Relaxed structures: Pt(111) on SrHfO3(001) (orthorhombic perovskite structure)

The metal film is strained to fit the substrate, and the learned potential PET-MAD placed it. DFT then relaxed the substrate's upper half and the film's two nearest planes, with the rest of the film rigid.

The substrate's slab alone (16 Hf, 48 O and 16 Sr atoms), relaxed in r2SCAN+rVV10:
80
Lattice="5.781 8.1393 0 -5.781 8.1393 0 0 0 30.3331" pbc="T T F"
O -1.899 4.115 5.5
O -1.899 8.093 5.5
O 3.882 8.093 5.5
O -1.899 12.255 5.5
O 0.201 2.034 6.038
O 0.201 10.174 6.038
Sr -3.032 10.174 6.189
Sr 2.749 10.174 6.189
Sr -3.05 6.104 6.349
Sr 2.731 6.104 6.349
Hf -0.242 4.021 6.476
O 0.145 6.104 6.472
Hf -0.242 8.187 6.476
Hf 5.54 8.187 6.476
Hf -0.242 12.161 6.476
O 0.145 14.243 6.472
O 1.655 3.899 7.608
O -4.126 8.309 7.608
O 1.655 8.309 7.608
O 1.655 12.039 7.608
O -1.138 3.819 8.194
O -1.138 8.389 8.194
O 4.643 8.389 8.194
O -1.138 11.959 8.194
O -2.735 6.104 8.876
O 3.046 6.104 8.876
Sr 0.161 2.034 9.342
Hf 2.835 4.086 9.261
Sr -0.151 6.104 9.323
Hf -2.946 8.123 9.261
Hf 2.835 8.123 9.261
Sr 0.161 10.174 9.342
Hf 2.835 12.225 9.261
Sr -0.151 14.243 9.323
O -2.991 10.174 9.633
O 2.79 10.174 9.633
O 1.257 4.371 10.546
O -4.524 7.838 10.546
O 1.257 7.838 10.546
O 1.257 12.51 10.546
O -1.643 4.354 10.942
O -1.643 7.855 10.942
O 4.138 7.855 10.942
O -1.643 12.493 10.942
O -0.089 2.035 11.835
O -0.089 10.174 11.835
Sr -3.042 6.104 12.148
Sr 2.739 6.104 12.148
Sr -2.727 10.174 12.122
Sr 3.054 10.174 12.122
Hf -0.052 4.083 12.213
Hf -0.052 8.126 12.213
Hf 5.729 8.126 12.213
Hf -0.052 12.222 12.213
O 0.154 6.104 12.589
O 0.154 14.244 12.589
O 1.761 3.824 13.274
O -4.02 8.386 13.274
O 1.761 8.386 13.274
O 1.761 11.963 13.274
O -1.222 3.896 13.871
O -1.222 8.313 13.871
O 4.559 8.313 13.871
O -1.222 12.035 13.871
Hf 2.656 4.021 14.993
O -2.739 6.104 14.993
O 3.042 6.104 14.993
Hf -3.125 8.188 14.993
Hf 2.656 8.188 14.993
Hf 2.656 12.161 14.993
Sr -0.152 6.104 15.121
Sr -0.152 14.244 15.121
Sr -0.137 2.035 15.298
Sr -0.137 10.174 15.298
O -2.686 10.174 15.433
O 3.095 10.174 15.433
O 1.001 4.117 15.972
O -4.78 8.092 15.972
O 1.001 8.092 15.972
O 1.001 12.256 15.972

The strained film alone (56 Pt atoms), relaxed in r2SCAN+rVV10:
56
Lattice="5.781 8.1393 0 -5.781 8.1393 0 0 0 30.3331" pbc="T T F"
Pt 0.968 2.02 18.23
Pt -1.096 3.764 18.23
Pt 1.381 4.926 18.23
Pt -3.161 5.508 18.23
Pt 3.859 6.089 18.23
Pt -0.683 6.671 18.23
Pt 1.794 7.833 18.23
Pt -2.748 8.415 18.23
Pt 4.272 8.996 18.23
Pt -0.27 9.577 18.23
Pt 2.207 10.74 18.23
Pt -2.335 11.322 18.23
Pt 0.143 12.484 18.23
Pt 0.555 15.391 18.23
Pt -0.638 2.219 20.479
Pt 1.839 3.382 20.479
Pt -2.703 3.963 20.479
Pt -0.225 5.126 20.479
Pt 2.252 6.289 20.479
Pt -2.29 6.87 20.479
Pt 4.73 7.452 20.479
Pt 0.188 8.033 20.479
Pt -4.355 8.615 20.479
Pt 2.665 9.196 20.479
Pt -1.877 9.777 20.479
Pt 0.601 10.94 20.479
Pt -1.464 12.684 20.479
Pt 1.013 13.847 20.479
Pt -0.162 0.677 22.694
Pt 0.251 3.584 22.694
Pt 2.728 4.747 22.694
Pt -1.814 5.328 22.694
Pt 0.664 6.491 22.694
Pt -3.879 7.072 22.694
Pt 3.141 7.653 22.694
Pt -1.401 8.235 22.694
Pt 1.077 9.398 22.694
Pt -3.466 9.979 22.694
Pt 3.554 10.56 22.694
Pt -0.988 11.142 22.694
Pt 1.49 12.304 22.694
Pt -0.575 14.049 22.694
Pt 0.801 2.033 24.961
Pt -1.263 3.778 24.961
Pt 1.214 4.94 24.961
Pt -3.328 5.522 24.961
Pt 3.692 6.103 24.961
Pt -0.85 6.684 24.961
Pt 1.627 7.847 24.961
Pt -2.915 8.429 24.961
Pt 4.105 9.01 24.961
Pt -0.437 9.591 24.961
Pt 2.04 10.754 24.961
Pt -2.502 11.336 24.961
Pt -0.025 12.498 24.961
Pt 0.388 15.405 24.961
